Relaxed structures from a DFT study of the etch step (*N)2Si(OH)2 + H2O(g) → (*N)Si(OH)3 + *NH (H2O breaking the Si-N back bond; once the site has reacted with 1 H2O; the site also has a dative bond to *NH2) on β-Si3N4(0001) with 6.0 NH2 and 6.0 NH per nm²

They can include metastable forms and reference structures, such as a clean host or a free molecule. Learned potentials proposed many of the starting structures, and made any amorphous part.

A slab (H48N68O3Si45), relaxed in r2SCAN+rVV10 with the first 60 atoms held:
164
Lattice="13.1581 0 0 -6.5791 11.3953 0 0 0 25" pbc="T T F"
H 10.907 0.976 6
H 6.859 1.361 6
H 1.971 1.461 6
H 4.328 4.775 6
H 0.28 5.159 6
H 8.55 5.26 6
H -2.251 8.573 6
H 6.859 8.958 6
H 1.971 9.058 6
H 4.546 1.866 6.36
H -0.657 2.727 6.36
H 9.269 3.005 6.359
H -2.033 5.664 6.36
H 5.922 6.525 6.36
H 2.689 6.803 6.359
H 4.546 9.463 6.36
H -0.657 10.323 6.36
H -3.89 10.602 6.359
N 8.772 0 7.197
Si 10.487 0.212 7.197
Si 7.731 1.379 7.197
Si 1.52 2.207 7.197
N -0.203 2.392 7.197
N 4.609 2.426 7.197
N 8.752 2.779 7.197
N 2.193 3.798 7.197
Si 3.908 4.011 7.197
Si 1.152 5.177 7.197
Si 8.099 6.006 7.197
N -1.97 6.225 7.197
N 6.376 6.191 7.197
N 2.173 6.577 7.197
N -4.386 7.597 7.197
Si -2.672 7.809 7.197
Si 7.731 8.975 7.197
Si 1.52 9.804 7.197
N -0.203 9.989 7.197
N 4.609 10.023 7.197
N -4.406 10.375 7.197
N 4.386 0 8.649
N 10.985 1.02 8.649
N 1.97 1.372 8.649
N 6.783 1.406 8.649
Si 5.059 1.591 8.649
Si -1.152 2.42 8.649
Si 9.251 3.586 8.649
N -2.193 3.799 8.649
N 4.406 4.818 8.649
N 0.203 5.205 8.649
N 8.549 5.171 8.649
Si -1.52 5.389 8.649
Si 5.427 6.218 8.649
Si 2.672 7.384 8.649
N 4.386 7.597 8.649
N -2.173 8.617 8.649
N 1.97 8.969 8.649
N 6.782 9.003 8.649
Si 5.059 9.188 8.649
Si -1.152 10.017 8.649
Si -3.908 11.183 8.649
Si 10.506 0.197 10.11
Si 7.74 1.378 10.096
Si 1.517 2.191 10.145
N -0.219 2.403 10.106
N 4.618 2.412 10.09
N 8.754 2.785 10.087
N 2.19 3.785 10.119
Si 3.907 3.997 10.099
Si 1.161 5.176 10.097
Si 8.074 6.009 10.099
N -1.966 6.223 10.082
N 6.351 6.183 10.099
N 2.176 6.585 10.088
N 8.768 7.596 10.131
Si -2.671 7.804 10.098
Si 7.74 8.989 10.099
Si 1.51 9.8 10.104
N -0.215 9.989 10.093
N 4.63 10.01 10.1
N -4.39 10.384 10.093
N 2.207 11.391 10.136
N 6.804 1.404 11.548
Si -1.218 2.451 11.508
Si 9.215 3.61 11.537
N 0.205 5.202 11.544
Si -1.507 5.403 11.534
N 4.39 0.004 11.644
N 11.015 1.002 11.583
N 1.908 1.347 11.619
Si 5.083 1.595 11.551
N 10.925 3.828 11.594
N 4.37 4.798 11.554
N 8.507 5.173 11.552
Si 5.397 6.18 11.562
Si 2.67 7.388 11.55
N 4.388 7.587 11.642
N -2.164 8.594 11.556
N 1.951 8.963 11.555
N 6.803 9.012 11.559
Si 5.081 9.168 11.557
Si -1.162 10.006 11.553
Si -3.907 11.195 11.557
N 4.617 2.48 12.92
N 8.752 2.717 12.92
N -2.014 6.239 12.928
N 6.408 6.196 12.943
N 2.186 6.5 12.923
N -0.158 10.012 12.938
N 4.553 10.022 12.936
N -4.338 10.251 12.931
Si 10.476 0.193 13.035
Si 7.722 1.354 13.013
N -0.303 2.653 13.024
Si 3.818 3.989 13.009
Si 1.164 5.138 13.003
Si 8.098 5.982 13.025
Si -2.676 7.806 13.014
Si 7.738 8.91 13.011
Si 1.536 9.793 13.019
N 2.109 3.711 13.125
Si 1.452 2.011 13.225
N 8.781 7.558 13.188
N 2.191 11.389 13.176
H -0.428 3.607 13.396
H 4.239 1.861 13.633
H -2.402 5.601 13.62
H 2.944 6.437 13.605
H 6.047 6.836 13.648
H 4.124 9.387 13.609
H -3.56 10.163 13.587
H -0.496 10.692 13.618
H -0.878 2.113 13.689
H 9.444 2.807 13.654
H -5.501 11.255 13.74
O 0.542 0.663 13.877
N 6.736 1.297 14.429
N 4.23 4.911 14.41
N 0.151 5.109 14.402
N 8.654 5.138 14.435
N -2.231 8.703 14.426
N 6.736 8.882 14.413
N 2.101 8.96 14.418
N 10.991 1.015 14.473
O 2.584 1.728 14.538
H -1.249 8.909 14.544
H 6.067 9.632 14.52
H 6.072 2.041 14.586
H 8.23 4.238 14.616
H 5.209 5.078 14.588
H -0.457 5.895 14.573
H 1.82 7.999 14.554
H 11.897 0.72 14.829
H 2.33 0.906 14.968
H 10.309 1.114 15.208
H 0.621 4.781 15.241
H 7.199 1.012 15.279
H 3.726 4.662 15.253
H 8.632 5.709 15.269
H -2.641 8.359 15.283
H 7.227 8.702 15.278
H 2.086 9.485 15.28
H 2.306 3.009 15.735
O 2.131 3.737 16.373
H 2.139 3.322 17.238

A slab (H48N68O3Si45), relaxed in r2SCAN+rVV10 with the first 60 atoms held:
164
Lattice="13.1581 0 0 -6.5791 11.3953 0 0 0 25" pbc="T T F"
H 10.907 0.976 6
H 6.859 1.361 6
H 1.971 1.461 6
H 4.328 4.775 6
H 0.28 5.159 6
H 8.55 5.26 6
H -2.251 8.573 6
H 6.859 8.958 6
H 1.971 9.058 6
H 4.546 1.866 6.36
H -0.657 2.727 6.36
H 9.269 3.005 6.359
H -2.033 5.664 6.36
H 5.922 6.525 6.36
H 2.689 6.803 6.359
H 4.546 9.463 6.36
H -0.657 10.323 6.36
H -3.89 10.602 6.359
N 8.772 0 7.197
Si 10.487 0.212 7.197
Si 7.731 1.379 7.197
Si 1.52 2.207 7.197
N -0.203 2.392 7.197
N 4.609 2.426 7.197
N 8.752 2.779 7.197
N 2.193 3.798 7.197
Si 3.908 4.011 7.197
Si 1.152 5.177 7.197
Si 8.099 6.006 7.197
N -1.97 6.225 7.197
N 6.376 6.191 7.197
N 2.173 6.577 7.197
N -4.386 7.597 7.197
Si -2.672 7.809 7.197
Si 7.731 8.975 7.197
Si 1.52 9.804 7.197
N -0.203 9.989 7.197
N 4.609 10.023 7.197
N -4.406 10.375 7.197
N 4.386 0 8.649
N 10.985 1.02 8.649
N 1.97 1.372 8.649
N 6.783 1.406 8.649
Si 5.059 1.591 8.649
Si -1.152 2.42 8.649
Si 9.251 3.586 8.649
N -2.193 3.799 8.649
N 4.406 4.818 8.649
N 0.203 5.205 8.649
N 8.549 5.171 8.649
Si -1.52 5.389 8.649
Si 5.427 6.218 8.649
Si 2.672 7.384 8.649
N 4.386 7.597 8.649
N -2.173 8.617 8.649
N 1.97 8.969 8.649
N 6.782 9.003 8.649
Si 5.059 9.188 8.649
Si -1.152 10.017 8.649
Si -3.908 11.183 8.649
Si 10.492 0.19 10.095
Si 7.741 1.376 10.094
N -0.213 2.395 10.088
N 4.624 2.42 10.089
N 8.766 2.781 10.093
N 2.194 3.788 10.124
Si 3.909 3.999 10.095
Si 1.164 5.172 10.096
Si 8.088 6.016 10.096
N -1.956 6.218 10.091
N 6.364 6.192 10.09
N 2.171 6.588 10.093
N -4.384 7.603 10.12
Si -2.665 7.806 10.105
Si 7.739 8.995 10.102
Si 1.496 9.8 10.1
N -0.226 9.99 10.1
N 4.621 10.007 10.096
N -4.408 10.406 10.109
N 2.198 11.385 10.119
Si 1.523 2.187 10.162
N 6.808 1.387 11.541
Si 5.091 1.6 11.547
Si -1.202 2.413 11.483
Si 9.236 3.607 11.542
N 4.386 4.83 11.53
N 8.535 5.178 11.547
Si -1.499 5.396 11.545
Si 5.411 6.208 11.539
N 6.784 8.971 11.546
N 4.376 0.022 11.649
N 10.994 0.991 11.56
N 10.959 3.807 11.629
N 0.219 5.175 11.557
Si 2.661 7.398 11.551
N -2.176 8.601 11.561
N 1.943 8.969 11.554
Si 5.077 9.174 11.552
Si -1.186 10.018 11.561
Si -3.937 11.229 11.588
N 1.915 1.401 11.664
N 4.379 7.596 11.651
N 4.701 2.531 12.919
N 8.742 2.723 12.917
N 6.414 6.171 12.927
N -2.005 6.255 12.925
N 2.172 6.531 12.94
N -0.174 10.013 12.945
N 4.56 10.028 12.948
N -4.452 10.281 12.911
Si 10.46 0.198 13.022
Si 7.718 1.358 13.012
N -0.221 2.428 12.954
Si 3.919 4.039 12.996
Si 1.18 5.15 13.003
Si 8.11 5.994 13.013
Si -2.689 7.825 13.038
Si 7.714 8.923 13.015
Si 1.517 9.801 13.013
N 2.182 11.389 13.148
N 2.217 3.791 13.164
N 8.767 7.571 13.157
Si 1.612 2.171 13.338
H -0.424 3.323 13.427
H -0.761 1.784 13.598
H 4.288 1.888 13.596
H -2.361 5.624 13.638
H 2.933 6.488 13.617
H 4.052 9.398 13.573
H -0.512 10.684 13.633
H 6.016 6.755 13.654
H 9.196 3.061 13.755
H -4.117 10.703 13.767
O 2.767 1.156 14.095
N 11.098 0.979 14.426
N 6.769 1.302 14.449
N 4.312 4.943 14.428
N 0.145 5.068 14.403
N 2.113 8.988 14.417
N 8.628 5.167 14.452
H -0.513 5.832 14.496
N -2.193 8.494 14.537
N 6.8 8.933 14.478
H 5.861 9.301 14.49
H 6.104 2.038 14.631
H 5.291 5.049 14.65
H 1.793 8.047 14.592
H -1.253 8.862 14.573
H 8.059 4.401 14.784
H 10.518 1.626 14.939
H 2.629 1.264 15.042
O 1.003 2.25 15.047
H -2.828 9.125 15.003
H 11.672 0.437 15.078
H 0.325 2.911 15.209
H 3.796 4.623 15.238
H 8.855 5.791 15.215
H 6.949 8.203 15.156
H 7.241 0.986 15.283
H 0.679 4.966 15.258
H 2.117 9.543 15.261
H 6.963 10.586 15.621
H 0.467 0.732 15.819
O -6.519 11.313 16.181

A slab (H48N68O3Si45), relaxed in r2SCAN+rVV10 with the first 60 atoms held:
164
Lattice="13.1581 0 0 -6.5791 11.3953 0 0 0 25" pbc="T T F"
H 10.907 0.976 6
H 6.859 1.361 6
H 1.971 1.461 6
H 4.328 4.775 6
H 0.28 5.159 6
H 8.55 5.26 6
H -2.251 8.573 6
H 6.859 8.958 6
H 1.971 9.058 6
H 4.546 1.866 6.36
H -0.657 2.727 6.36
H 9.269 3.005 6.359
H -2.033 5.664 6.36
H 5.922 6.525 6.36
H 2.689 6.803 6.359
H 4.546 9.463 6.36
H -0.657 10.323 6.36
H -3.89 10.602 6.359
N 8.772 0 7.197
Si 10.487 0.212 7.197
Si 7.731 1.379 7.197
Si 1.52 2.207 7.197
N -0.203 2.392 7.197
N 4.609 2.426 7.197
N 8.752 2.779 7.197
N 2.193 3.798 7.197
Si 3.908 4.011 7.197
Si 1.152 5.177 7.197
Si 8.099 6.006 7.197
N -1.97 6.225 7.197
N 6.376 6.191 7.197
N 2.173 6.577 7.197
N -4.386 7.597 7.197
Si -2.672 7.809 7.197
Si 7.731 8.975 7.197
Si 1.52 9.804 7.197
N -0.203 9.989 7.197
N 4.609 10.023 7.197
N -4.406 10.375 7.197
N 4.386 0 8.649
N 10.985 1.02 8.649
N 1.97 1.372 8.649
N 6.783 1.406 8.649
Si 5.059 1.591 8.649
Si -1.152 2.42 8.649
Si 9.251 3.586 8.649
N -2.193 3.799 8.649
N 4.406 4.818 8.649
N 0.203 5.205 8.649
N 8.549 5.171 8.649
Si -1.52 5.389 8.649
Si 5.427 6.218 8.649
Si 2.672 7.384 8.649
N 4.386 7.597 8.649
N -2.173 8.617 8.649
N 1.97 8.969 8.649
N 6.782 9.003 8.649
Si 5.059 9.188 8.649
Si -1.152 10.017 8.649
Si -3.908 11.183 8.649
Si 10.491 0.19 10.093
Si 7.741 1.376 10.094
N -0.215 2.393 10.089
N 4.627 2.421 10.09
N 8.769 2.78 10.096
N 2.195 3.787 10.116
Si 3.907 3.998 10.093
Si 1.166 5.17 10.094
Si 8.089 6.015 10.099
N -1.956 6.217 10.093
N 6.364 6.193 10.092
N 2.172 6.587 10.092
N -4.386 7.603 10.127
Si -2.665 7.804 10.106
Si 7.741 8.999 10.102
Si 1.495 9.798 10.101
N -0.227 9.989 10.1
N 4.618 10.006 10.098
N -4.408 10.409 10.108
N 2.198 11.384 10.12
Si 1.52 2.189 10.154
N 6.808 1.384 11.542
Si 5.091 1.601 11.549
Si -1.192 2.41 11.492
Si 9.246 3.604 11.545
N 4.381 4.829 11.529
Si -1.487 5.392 11.546
Si 5.407 6.205 11.538
N 4.376 0.023 11.65
N 10.993 0.99 11.562
N 1.911 1.403 11.645
N -2.19 3.803 11.632
N 0.227 5.167 11.551
N 8.538 5.176 11.551
Si 2.653 7.39 11.554
N -2.179 8.602 11.562
N 1.938 8.964 11.555
N 6.781 8.984 11.55
Si 5.071 9.17 11.553
Si -1.191 10.018 11.559
Si -3.937 11.24 11.587
N 4.374 7.592 11.655
N 4.708 2.535 12.922
N 8.758 2.713 12.919
N 6.416 6.17 12.922
N -1.999 6.264 12.913
N 2.152 6.526 12.942
N -0.186 10.012 12.949
N -4.44 10.273 12.902
Si 10.445 0.191 13.006
Si 7.718 1.361 13.012
N -0.213 2.398 12.964
Si 3.915 4.037 12.995
Si 1.166 5.137 13.018
Si 8.112 5.989 13.018
Si -2.686 7.823 13.037
Si 7.719 8.918 13.009
Si 1.505 9.794 13.011
N 4.543 10.018 12.953
N 2.172 11.382 13.146
N 2.219 3.782 13.162
N 8.768 7.565 13.175
Si 1.622 2.16 13.333
H -0.421 3.271 13.477
H -0.71 1.722 13.601
H 4.309 1.895 13.614
H 2.904 6.499 13.63
H 4.012 9.385 13.559
H -0.513 10.702 13.622
H -2.232 5.643 13.679
H 5.981 6.684 13.677
H -3.873 10.472 13.713
H 9.115 3.127 13.77
O 2.8 1.177 14.067
N 11.118 0.94 14.423
N 4.315 4.948 14.425
N 0.136 5.039 14.388
N 2.098 8.981 14.419
H 5.872 9.362 14.418
N 6.774 1.308 14.451
N 8.59 5.15 14.464
N -2.212 8.525 14.526
N 6.809 8.984 14.489
H 6.09 2.024 14.634
H 1.769 8.04 14.583
H -1.308 8.964 14.599
H 5.29 4.997 14.681
H -0.433 5.817 14.677
H 2.452 0.684 14.832
H 7.973 4.429 14.813
H 10.648 1.709 14.878
O 0.897 2.3 15.01
H 11.497 0.311 15.116
H 0.411 4.416 15.135
H 6.838 8.177 15.094
H -2.895 8.956 15.127
H 3.754 4.681 15.223
H 8.866 5.764 15.219
H 7.241 0.985 15.285
H 2.053 9.535 15.264
H -5.608 10.398 15.511
H 1.627 2.398 15.628
H 0.829 0.53 15.765
O -5.227 11.145 16.024

A slab (H48N68O3Si45), relaxed in r2SCAN+rVV10 with the first 60 atoms held:
164
Lattice="13.1581 0 0 -6.5791 11.3953 0 0 0 25" pbc="T T F"
H 10.907 0.976 6
H 6.859 1.361 6
H 1.971 1.461 6
H 4.328 4.775 6
H 0.28 5.159 6
H 8.55 5.26 6
H -2.251 8.573 6
H 6.859 8.958 6
H 1.971 9.058 6
H 4.546 1.866 6.36
H -0.657 2.727 6.36
H 9.269 3.005 6.359
H -2.033 5.664 6.36
H 5.922 6.525 6.36
H 2.689 6.803 6.359
H 4.546 9.463 6.36
H -0.657 10.323 6.36
H -3.89 10.602 6.359
N 8.772 0 7.197
Si 10.487 0.212 7.197
Si 7.731 1.379 7.197
Si 1.52 2.207 7.197
N -0.203 2.392 7.197
N 4.609 2.426 7.197
N 8.752 2.779 7.197
N 2.193 3.798 7.197
Si 3.908 4.011 7.197
Si 1.152 5.177 7.197
Si 8.099 6.006 7.197
N -1.97 6.225 7.197
N 6.376 6.191 7.197
N 2.173 6.577 7.197
N -4.386 7.597 7.197
Si -2.672 7.809 7.197
Si 7.731 8.975 7.197
Si 1.52 9.804 7.197
N -0.203 9.989 7.197
N 4.609 10.023 7.197
N -4.406 10.375 7.197
N 4.386 0 8.649
N 10.985 1.02 8.649
N 1.97 1.372 8.649
N 6.783 1.406 8.649
Si 5.059 1.591 8.649
Si -1.152 2.42 8.649
Si 9.251 3.586 8.649
N -2.193 3.799 8.649
N 4.406 4.818 8.649
N 0.203 5.205 8.649
N 8.549 5.171 8.649
Si -1.52 5.389 8.649
Si 5.427 6.218 8.649
Si 2.672 7.384 8.649
N 4.386 7.597 8.649
N -2.173 8.617 8.649
N 1.97 8.969 8.649
N 6.782 9.003 8.649
Si 5.059 9.188 8.649
Si -1.152 10.017 8.649
Si -3.908 11.183 8.649
Si 10.491 0.191 10.096
Si 7.739 1.379 10.096
N -0.219 2.398 10.092
N 4.621 2.415 10.091
N 8.763 2.783 10.093
N 2.195 3.781 10.124
Si 3.908 3.996 10.096
Si 1.168 5.17 10.096
Si 8.085 6.014 10.097
N -1.957 6.215 10.094
N 6.363 6.197 10.091
N 2.178 6.584 10.091
N -4.386 7.603 10.13
Si -2.666 7.8 10.1
Si 7.741 8.999 10.103
Si 1.501 9.8 10.1
N -0.223 9.99 10.096
N 4.622 10.009 10.098
N -4.4 10.401 10.103
N 2.197 11.388 10.12
Si 1.513 2.181 10.161
N 6.801 1.396 11.544
Si -1.2 2.407 11.495
Si 9.239 3.605 11.543
N 4.397 4.819 11.535
N 8.536 5.178 11.548
Si -1.487 5.385 11.545
Si 5.411 6.205 11.546
N 10.989 0.991 11.562
Si 5.084 1.6 11.554
N 10.96 3.802 11.632
N 0.226 5.178 11.551
Si 2.664 7.395 11.551
N 4.384 7.598 11.648
N -2.17 8.598 11.555
N 1.946 8.967 11.552
N 6.796 9.018 11.561
Si 5.076 9.179 11.558
Si -1.177 10.017 11.553
Si -3.936 11.235 11.574
N 4.375 0.016 11.652
N 1.869 1.373 11.657
N 4.661 2.505 12.932
N 8.74 2.719 12.917
N -2.008 6.242 12.925
N 6.419 6.195 12.926
N 2.163 6.532 12.936
N -0.174 10.007 12.939
N 4.565 10.039 12.949
Si 10.447 0.198 13.02
Si 7.711 1.356 13.014
N -0.241 2.422 12.986
Si 3.908 4.032 13
Si 1.169 5.153 13.022
Si 8.109 5.995 13.012
Si -2.674 7.804 13.009
Si 7.721 8.927 13.021
Si 1.519 9.793 13.014
N -4.364 10.27 12.954
N 2.171 11.385 13.144
N 2.21 3.785 13.153
N 8.781 7.574 13.18
Si 1.57 2.191 13.366
H -0.433 3.323 13.46
H -3.528 10.052 13.508
H -0.797 1.797 13.638
H 4.216 1.862 13.593
H -2.35 5.604 13.638
H 2.914 6.495 13.625
H 6.067 6.845 13.626
H 4.112 9.401 13.606
H -0.507 10.687 13.621
H 9.247 3.01 13.742
H 2.452 0.24 13.954
O 2.657 1.176 14.158
N 11.065 0.979 14.428
N 6.758 1.296 14.443
N 4.303 4.953 14.412
N 0.153 5.064 14.391
N 8.624 5.15 14.444
N -2.247 8.712 14.413
N 6.724 8.827 14.419
N 2.099 8.986 14.423
H 6.056 1.999 14.617
H 5.276 5.118 14.622
H -0.491 5.794 14.64
H 1.793 8.042 14.605
H -1.276 8.942 14.56
H 5.971 9.475 14.58
H 8.07 4.345 14.705
H 10.493 1.62 14.957
H 11.664 0.444 15.061
O 0.876 2.448 15.064
H 0.383 4.398 15.118
H 3.785 4.684 15.237
H 8.713 5.765 15.243
H 7.209 0.967 15.283
H -2.711 8.452 15.271
H 7.146 8.497 15.274
H 2.119 9.545 15.264
H -5.928 10.823 15.537
H 1.639 2.359 15.643
H 0.374 0.924 15.741
O 0.103 0.028 16.056

A slab (H48N68O3Si45), relaxed in r2SCAN+rVV10 with the first 60 atoms held:
164
Lattice="13.1581 0 0 -6.5791 11.3953 0 0 0 25" pbc="T T F"
H 10.907 0.976 6
H 6.859 1.361 6
H 1.971 1.461 6
H 4.328 4.775 6
H 0.28 5.159 6
H 8.55 5.26 6
H -2.251 8.573 6
H 6.859 8.958 6
H 1.971 9.058 6
H 4.546 1.866 6.36
H -0.657 2.727 6.36
H 9.269 3.005 6.359
H -2.033 5.664 6.36
H 5.922 6.525 6.36
H 2.689 6.803 6.359
H 4.546 9.463 6.36
H -0.657 10.323 6.36
H -3.89 10.602 6.359
N 8.772 0 7.197
Si 10.487 0.212 7.197
Si 7.731 1.379 7.197
Si 1.52 2.207 7.197
N -0.203 2.392 7.197
N 4.609 2.426 7.197
N 8.752 2.779 7.197
N 2.193 3.798 7.197
Si 3.908 4.011 7.197
Si 1.152 5.177 7.197
Si 8.099 6.006 7.197
N -1.97 6.225 7.197
N 6.376 6.191 7.197
N 2.173 6.577 7.197
N -4.386 7.597 7.197
Si -2.672 7.809 7.197
Si 7.731 8.975 7.197
Si 1.52 9.804 7.197
N -0.203 9.989 7.197
N 4.609 10.023 7.197
N -4.406 10.375 7.197
N 4.386 0 8.649
N 10.985 1.02 8.649
N 1.97 1.372 8.649
N 6.783 1.406 8.649
Si 5.059 1.591 8.649
Si -1.152 2.42 8.649
Si 9.251 3.586 8.649
N -2.193 3.799 8.649
N 4.406 4.818 8.649
N 0.203 5.205 8.649
N 8.549 5.171 8.649
Si -1.52 5.389 8.649
Si 5.427 6.218 8.649
Si 2.672 7.384 8.649
N 4.386 7.597 8.649
N -2.173 8.617 8.649
N 1.97 8.969 8.649
N 6.782 9.003 8.649
Si 5.059 9.188 8.649
Si -1.152 10.017 8.649
Si -3.908 11.183 8.649
N 8.766 0.002 10.129
Si 10.485 0.2 10.098
Si 7.737 1.396 10.102
Si 1.5 2.214 10.091
N -0.224 2.4 10.093
N 4.632 2.422 10.092
N 8.762 2.798 10.099
Si 3.917 4 10.115
Si 1.158 5.187 10.123
Si 8.083 6.003 10.101
N -1.935 6.215 10.103
N 6.357 6.181 10.093
N 2.178 6.591 10.093
N 8.774 7.59 10.131
Si -2.661 7.794 10.102
Si 7.742 8.982 10.1
Si 1.508 9.805 10.1
N -0.215 9.985 10.092
N 4.617 10.015 10.091
N -4.379 10.368 10.09
N 2.196 3.798 10.168
N 1.991 1.329 11.454
Si -1.178 2.408 11.542
Si 2.678 7.403 11.546
Si -3.881 11.182 11.538
N 10.97 1.003 11.552
N 6.794 1.43 11.558
Si 5.073 1.594 11.553
Si 9.25 3.612 11.56
N 4.394 4.804 11.582
N 0.247 5.193 11.606
N 8.539 5.185 11.556
Si -1.477 5.386 11.569
Si 5.412 6.213 11.555
N 4.395 7.61 11.633
N -2.174 8.615 11.551
N 1.959 8.975 11.554
N 6.806 9.052 11.56
Si 5.082 9.195 11.552
Si -1.146 10.003 11.556
N -2.187 3.806 11.659
N -2.169 11.391 11.659
H 2.176 1.965 12.224
N -0.205 2.382 12.948
N 4.514 2.456 12.92
N 8.751 2.731 12.941
N -2.049 6.263 12.919
N 6.451 6.276 12.901
N 2.222 6.508 12.916
N -0.148 10.002 12.94
N 4.573 10.062 12.936
Si 10.466 0.227 13.021
Si 7.719 1.368 13.019
Si 8.133 6.049 13.004
Si -2.679 7.844 13.015
Si 7.719 9.004 13.033
Si 1.545 9.797 13.022
N -4.411 10.4 12.988
H 0.24 1.487 13.11
Si 3.939 4.063 13.093
Si 1.158 5.19 13.12
N 8.762 0.001 13.18
N -4.381 7.646 13.181
H 4.15 1.802 13.607
H 9.494 2.709 13.637
N 2.236 3.872 13.56
H -2.436 5.641 13.626
H 2.954 6.525 13.625
H 6.088 6.919 13.603
H 4.176 9.426 13.627
H -3.616 10.251 13.617
H -0.493 10.678 13.621
H -0.731 2.662 13.763
H 1.992 0.553 14.025
N 6.711 1.309 14.422
N 4.554 4.96 14.421
N 8.671 5.211 14.42
H -0.471 6.236 14.352
N -2.232 8.743 14.42
N 6.722 8.918 14.439
N 2.111 8.967 14.426
N 10.859 1.077 14.484
H 8.338 4.265 14.542
H 5.544 5.142 14.457
N 0.216 5.511 14.519
O 2.338 1.243 14.631
H 6.064 2.072 14.567
H 1.791 8.023 14.594
H -1.253 8.941 14.569
H 6.059 9.663 14.591
H 11.804 1.165 14.83
Si 1.947 2.802 14.872
H -0.243 4.724 14.956
H 10.247 0.823 15.247
H 7.191 1.069 15.277
H 4.179 4.67 15.314
H 8.586 5.742 15.276
H -2.683 8.442 15.273
H 7.23 8.707 15.287
H 2.091 9.512 15.276
O 0.439 2.87 15.564
O 2.974 3.2 16.116
H 0.499 3.218 16.457
H 3.315 2.43 16.576

A slab (H48N68O3Si45), relaxed in r2SCAN+rVV10 with the first 60 atoms held:
164
Lattice="13.1581 0 0 -6.5791 11.3953 0 0 0 25" pbc="T T F"
H 10.907 0.976 6
H 6.859 1.361 6
H 1.971 1.461 6
H 4.328 4.775 6
H 0.28 5.159 6
H 8.55 5.26 6
H -2.251 8.573 6
H 6.859 8.958 6
H 1.971 9.058 6
H 4.546 1.866 6.36
H -0.657 2.727 6.36
H 9.268 3.005 6.359
H -2.033 5.664 6.36
H 5.922 6.525 6.36
H 2.69 6.803 6.359
H 4.546 9.463 6.36
H -0.657 10.323 6.36
H -3.89 10.602 6.359
N 8.772 0 7.197
Si 10.487 0.212 7.197
Si 7.731 1.378 7.197
Si 1.52 2.207 7.197
N -0.203 2.392 7.197
N 4.609 2.426 7.197
N 8.752 2.779 7.197
N 2.193 3.798 7.197
Si 3.908 4.011 7.197
Si 1.152 5.177 7.197
Si 8.099 6.006 7.197
N -1.97 6.225 7.197
N 6.376 6.19 7.197
N 2.173 6.577 7.197
N -4.386 7.597 7.197
Si -2.672 7.809 7.197
Si 7.731 8.975 7.197
Si 1.52 9.804 7.197
N -0.203 9.989 7.197
N 4.609 10.023 7.197
N -4.406 10.375 7.197
N 4.386 0 8.649
N 10.985 1.02 8.649
N 1.97 1.372 8.649
N 6.782 1.406 8.649
Si 5.059 1.591 8.649
Si -1.152 2.42 8.649
Si 9.251 3.586 8.649
N -2.193 3.798 8.649
N 4.406 4.818 8.649
N 0.203 5.205 8.649
N 8.549 5.171 8.649
Si -1.52 5.39 8.649
Si 5.427 6.218 8.649
Si 2.672 7.384 8.649
N 4.386 7.597 8.649
N -2.173 8.617 8.649
N 1.97 8.969 8.649
N 6.782 9.003 8.649
Si 5.059 9.188 8.649
Si -1.152 10.017 8.649
Si -3.908 11.183 8.649
N 8.794 0.002 10.137
Si 10.518 0.205 10.12
Si 7.745 1.381 10.1
Si 1.507 2.215 10.081
N -0.22 2.403 10.114
N 4.631 2.425 10.096
N 8.764 2.787 10.097
N 2.189 3.797 10.128
Si 3.907 4.007 10.108
Si 1.157 5.185 10.106
Si 8.073 5.998 10.104
N -1.953 6.221 10.088
N 6.346 6.164 10.105
N 2.172 6.59 10.088
N 8.766 7.584 10.125
Si -2.673 7.799 10.098
Si 7.739 8.978 10.1
Si 1.518 9.804 10.103
N -0.21 9.993 10.096
N 4.628 10.012 10.099
N -4.394 10.373 10.092
N 2.007 1.348 11.446
Si 5.091 1.591 11.546
Si -1.496 5.401 11.545
Si 2.675 7.387 11.547
N -2.192 8.615 11.547
Si -1.165 10.005 11.55
N 4.401 0.001 11.649
N 11.044 0.995 11.606
N 6.812 1.398 11.562
Si -1.149 2.433 11.573
Si 9.246 3.607 11.552
N -2.195 3.81 11.633
N 4.319 4.824 11.573
N 0.223 5.189 11.566
N 8.522 5.169 11.559
Si 5.391 6.181 11.567
N 4.39 7.591 11.639
N 1.959 8.962 11.551
N 6.8 8.998 11.553
Si 5.087 9.168 11.551
Si -3.898 11.181 11.552
H 2.308 2.021 12.142
N 4.642 2.513 12.915
N 8.768 2.717 12.941
N 6.411 6.188 12.943
N -2.046 6.272 12.898
N 2.203 6.494 12.918
N -0.156 9.977 12.93
N 4.58 10.019 12.942
N -4.439 10.335 12.937
Si 10.475 0.174 13.045
Si 7.755 1.343 13.013
Si 8.109 6.009 13.019
Si -2.703 7.839 13.011
Si 7.713 8.963 13.026
Si 1.534 9.774 13.019
Si 3.818 4.019 13.061
Si 1.16 5.148 13.051
N 2.19 11.362 13.139
N -0.301 2.602 13.17
N 8.756 7.601 13.18
N 2.116 3.723 13.33
H -0.493 3.579 13.446
H 9.51 2.728 13.636
H -2.407 5.643 13.613
H 2.94 6.485 13.621
H 6.058 6.845 13.638
H 4.19 9.375 13.628
H 5.26 2.261 13.692
H -0.663 10.298 13.744
H -3.847 10.548 13.735
H -0.986 2.118 13.771
H 3.525 1.71 13.852
Si 1.368 2.262 14.269
H 0.941 0.057 14.388
O 2.763 1.374 14.37
N 8.69 5.189 14.428
N 0.094 5.261 14.382
N -2.212 8.67 14.45
N 6.727 8.888 14.442
N 2.075 8.959 14.434
N 10.898 0.98 14.511
N 6.813 1.475 14.467
N 4.326 4.884 14.461
H -0.542 6.036 14.46
H 8.379 4.245 14.594
H 5.304 5.083 14.607
H 1.788 8.008 14.608
H 6.082 9.645 14.616
O 0.483 0.83 14.739
H -1.242 8.591 14.723
H 11.825 0.775 14.898
H 6.928 2.308 15.025
H 6.678 0.674 15.064
H 10.18 0.994 15.219
H 0.352 4.807 15.247
H -2.811 8.507 15.247
H 3.847 4.62 15.311
H 8.676 5.739 15.275
H 7.23 8.645 15.285
H 2.15 9.503 15.28
O 1.04 3.077 15.695
H 0.724 2.438 16.339
